Relaxed structures: Fm-3m Pb(111) on I41/a ZrGeO4(112)

4 cells of Pb(111) on 1 of ZrGeO4(112), with [1-21] along [11-1]; the film is strained by +3.7% and −1.9% in the plane and −0.7% along its normal. The learned potential PET-MAD placed the film on the substrate, for up to three pairs of terminations. DFT then relaxed up to 6 Å on each side of the interface, with the rest of the substrate held and the rest of the film rigid, and the same atoms of each slab alone.

The interface (Ge14O56Pb20Zr14), relaxed in r2SCAN+rVV10:
104
Lattice="6.3002 0 0 0 6.8852 0 0 0 46.08" pbc="T T F"
O 2.781 5.825 6.546
O 4.797 3.3 6.812
O 2.564 1.797 7
O 5.276 0.251 7.165
Ge 4.366 1.778 7.539
O 0.514 4.761 7.508
Zr 4.368 5.178 7.587
Ge 1.464 3.248 7.746
Zr 1.405 6.76 7.66
O 0.6 1.878 8.396
O 2.828 3.955 8.571
O 3.119 6.642 8.831
O 4.497 2.036 9.334
O 4.802 4.833 9.707
O 0.571 6.582 9.688
O 0.93 3.618 10.324
Zr 6.295 1.692 10.485
Ge 0.026 5.118 10.531
Ge 3.18 0.02 10.562
Zr 3.206 3.439 10.553
O 2.242 1.506 10.729
O 4.744 0.342 11.318
O 2.653 5.379 11.283
O 4.983 3.117 11.666
O 0.144 5.487 12.26
O 0.373 1.398 12.611
O 2.476 3.233 12.658
O 2.829 0.21 13.2
Zr 5.076 0 13.403
Ge 1.926 1.721 13.403
Ge 5.076 3.443 13.403
Zr 1.926 5.164 13.403
O 4.172 4.954 13.607
O 4.526 1.931 14.148
O 0.329 3.766 14.195
O 0.558 6.562 14.546
O 2.025 2.045 15.143
O 2.254 4.841 15.495
O 4.357 6.675 15.541
O 4.71 3.652 16.083
Ge 0.657 0 16.286
Zr 3.807 1.721 16.286
Zr 0.657 3.443 16.286
Ge 3.807 5.164 16.286
O 6.053 1.512 16.49
O 0.107 5.374 17.031
O 2.21 0.323 17.078
O 2.439 3.119 17.429
O 3.906 5.487 18.026
O 4.135 1.398 18.378
O 6.238 3.233 18.424
O 0.291 0.21 18.966
Zr 2.538 0 19.169
Ge 5.688 1.721 19.169
Ge 2.538 3.443 19.169
Zr 5.688 5.164 19.169
O 1.635 4.954 19.373
O 1.988 1.931 19.914
O 4.091 3.766 19.961
O 4.32 6.562 20.313
O 5.799 2.049 20.912
O 6.002 4.827 21.251
O 1.825 6.676 21.289
O 2.19 3.659 21.845
Ge 4.423 0.025 22.032
Ge 1.266 5.154 21.978
Zr 1.297 1.728 22.078
Zr 4.431 3.42 22.087
O 3.526 1.522 22.215
O 5.969 0.338 22.819
O 3.879 5.413 22.823
O 6.202 3.129 23.247
O 1.306 5.455 23.709
O 1.675 1.319 24.093
O 3.725 3.23 24.223
Zr 3.08 5.198 24.814
Zr 0.055 0.031 24.865
O 4.119 0.195 24.887
Ge 0.025 3.465 24.991
Ge 3.113 1.742 25.193
O 5.389 4.94 25.417
O 1.617 3.795 25.677
O 5.915 1.923 25.778
O 1.691 6.389 26.011
Pb 2.379 2.882 27.773
Pb 5.515 1.574 28.196
Pb 2.121 6.47 28.248
Pb 5.41 4.946 28.286
Pb 3.32 1.405 31.134
Pb 0.142 3.193 31.136
Pb 3.349 4.842 31.131
Pb 0.123 6.632 31.145
Pb 1.146 1.429 33.97
Pb 4.296 3.151 33.97
Pb 1.146 4.872 33.97
Pb 4.296 6.593 33.97
Pb 5.454 1.432 36.868
Pb 2.304 3.153 36.868
Pb 5.454 4.875 36.868
Pb 2.304 6.596 36.868
Pb 3.411 1.441 39.586
Pb 0.261 3.162 39.586
Pb 3.411 4.883 39.586
Pb 0.261 6.605 39.586

The strained slab of Fm-3m Pb(111) alone (Pb20), relaxed in r2SCAN+rVV10:
20
Lattice="6.3002 0 0 0 6.8852 0 0 0 25.6" pbc="T T F"
Pb 5.549 1.396 7.183
Pb 2.425 3.115 7.188
Pb 5.55 4.838 7.183
Pb 2.424 6.558 7.188
Pb 3.349 1.392 9.93
Pb 0.201 3.115 9.924
Pb 3.348 4.835 9.931
Pb 0.201 6.558 9.924
Pb 1.353 1.382 12.792
Pb 4.503 3.103 12.792
Pb 1.353 4.824 12.792
Pb 4.503 6.545 12.792
Pb 5.661 1.384 15.691
Pb 2.511 3.105 15.691
Pb 5.661 4.827 15.691
Pb 2.511 6.548 15.691
Pb 3.617 1.393 18.409
Pb 0.467 3.114 18.409
Pb 3.617 4.835 18.409
Pb 0.467 6.557 18.409
